Relaxed surfaces of BaAu2Bi4 (P42/mnm)

Miller indices refer to the conventional cell with roughly a = 9.6 Å, c = 4.7 Å. A slab's termination, or an adsorbate's site, needn't be the most stable one. Unless it was free, the lattice is the bulk crystal's, which may come from another functional.

A (100) slab (8 Au, 4 Ba and 16 Bi atoms), relaxed in r2SCAN:
28
Lattice="9.5382 0 0 0 9.2506 0 0 0 25.3382" pbc="T T F"
Bi 7.767 4.803 8.595
Ba 4.432 6.938 8.569
Bi 7.767 9.073 8.595
Bi 1.006 2.313 9.486
Bi 0.771 6.938 9.537
Au 7.76 2.313 10.223
Au 2.466 4.633 10.348
Au 2.466 9.242 10.348
Au 7.522 6.938 10.581
Bi 5.716 0.153 10.803
Bi 5.716 4.472 10.803
Bi 3.101 2.313 12.075
Bi 3.011 6.938 12.066
Ba 0 0 12.669
Ba 0 4.625 12.669
Bi 6.527 2.313 13.272
Bi 6.437 6.938 13.263
Bi 3.822 4.778 14.535
Bi 3.822 9.098 14.535
Au 2.016 2.313 14.758
Au 7.072 0.008 14.99
Au 7.072 4.617 14.99
Au 1.778 6.938 15.115
Bi 8.767 2.313 15.802
Bi 8.532 6.938 15.852
Bi 1.771 0.178 16.743
Bi 1.771 4.448 16.743
Ba 5.106 2.313 16.769

A (100) slab with OH added as an adsorbate (8 Au, 4 Ba, 16 Bi, 1 H and 1 O atoms), relaxed in r2SCAN with the first 15 atoms held:
30
Lattice="0 9.2506 0 -9.5382 0 0 0 0 25.3382" pbc="T T F"
Bi -1.771 4.803 7.345
Ba -5.106 6.938 7.319
Bi -1.771 9.073 7.345
Bi -8.532 2.313 8.236
Bi -8.767 6.938 8.287
Au -1.778 2.313 8.973
Au -7.072 4.633 9.098
Au -7.072 9.242 9.098
Au -2.016 6.938 9.331
Bi -3.822 0.153 9.553
Bi -3.822 4.472 9.553
Bi -6.437 2.313 10.825
Bi -6.527 6.938 10.816
Ba 0 0 11.419
Ba 0 4.625 11.419
Bi -2.969 2.274 12.024
Bi -3.07 6.922 12.059
Bi -5.656 9.141 13.307
Bi -5.714 4.762 13.367
Au -7.525 2.363 13.556
Au -7.752 6.929 13.647
Au -2.432 4.59 13.715
Au -2.374 9.223 13.729
Bi -0.763 2.305 14.583
Bi -0.902 6.875 14.637
Bi -7.865 0.035 15.372
Bi -7.73 4.468 15.585
Ba -4.459 2.349 15.725
O -6.164 3.303 17.149
H -6.627 3.307 17.99

A (100) slab with OH added as an adsorbate (8 Au, 4 Ba, 16 Bi, 1 H and 1 O atoms), relaxed in r2SCAN with the first 15 atoms held:
30
Lattice="0 9.2506 0 -9.5382 0 0 0 0 25.3382" pbc="T T F"
Bi -1.771 4.803 7.345
Ba -5.106 6.938 7.319
Bi -1.771 9.073 7.345
Bi -8.532 2.313 8.236
Bi -8.767 6.938 8.287
Au -1.778 2.313 8.973
Au -7.072 4.633 9.098
Au -7.072 9.242 9.098
Au -2.016 6.938 9.331
Bi -3.822 0.153 9.553
Bi -3.822 4.472 9.553
Bi -6.437 2.313 10.825
Bi -6.527 6.938 10.816
Ba 0 0 11.419
Ba 0 4.625 11.419
Bi -2.978 2.312 12.011
Bi -3.085 6.939 12.04
Bi -5.676 4.722 13.349
Bi -5.677 9.154 13.349
Au -7.546 2.314 13.538
Au -7.716 6.937 13.645
Au -2.439 0.006 13.709
Au -2.441 4.619 13.708
Bi -0.78 2.314 14.558
Bi -0.909 6.936 14.612
Bi -7.891 0.045 15.406
Bi -7.886 4.58 15.409
Ba -4.5 2.316 15.889
O -6.118 2.352 17.465
H -6.783 2.364 18.155

A (100) slab with O2H added as an adsorbate (8 Au, 4 Ba, 16 Bi, 1 H and 2 O atoms), relaxed in r2SCAN with the first 15 atoms held:
31
Lattice="0 9.2506 0 -9.5382 0 0 0 0 25.3382" pbc="T T F"
Bi -1.771 4.803 7.345
Ba -5.106 6.938 7.319
Bi -1.771 9.073 7.345
Bi -8.532 2.313 8.236
Bi -8.767 6.938 8.287
Au -1.778 2.313 8.973
Au -7.072 4.633 9.098
Au -7.072 9.242 9.098
Au -2.016 6.938 9.331
Bi -3.822 0.153 9.553
Bi -3.822 4.472 9.553
Bi -6.437 2.313 10.825
Bi -6.527 6.938 10.816
Ba 0 0 11.419
Ba 0 4.625 11.419
Bi -2.986 2.279 12.018
Bi -3.084 6.914 12.05
Bi -5.677 9.14 13.313
Bi -5.741 4.757 13.394
Au -7.532 2.352 13.56
Au -7.765 6.941 13.643
Au -2.427 4.589 13.705
Au -2.408 9.224 13.719
Bi -0.766 2.289 14.565
Bi -0.915 6.889 14.632
Bi -7.873 0.036 15.393
Bi -7.804 4.484 15.572
Ba -4.427 2.328 15.734
O -6.532 2.807 16.987
O -5.547 3.464 17.886
H -5.861 3.159 18.745
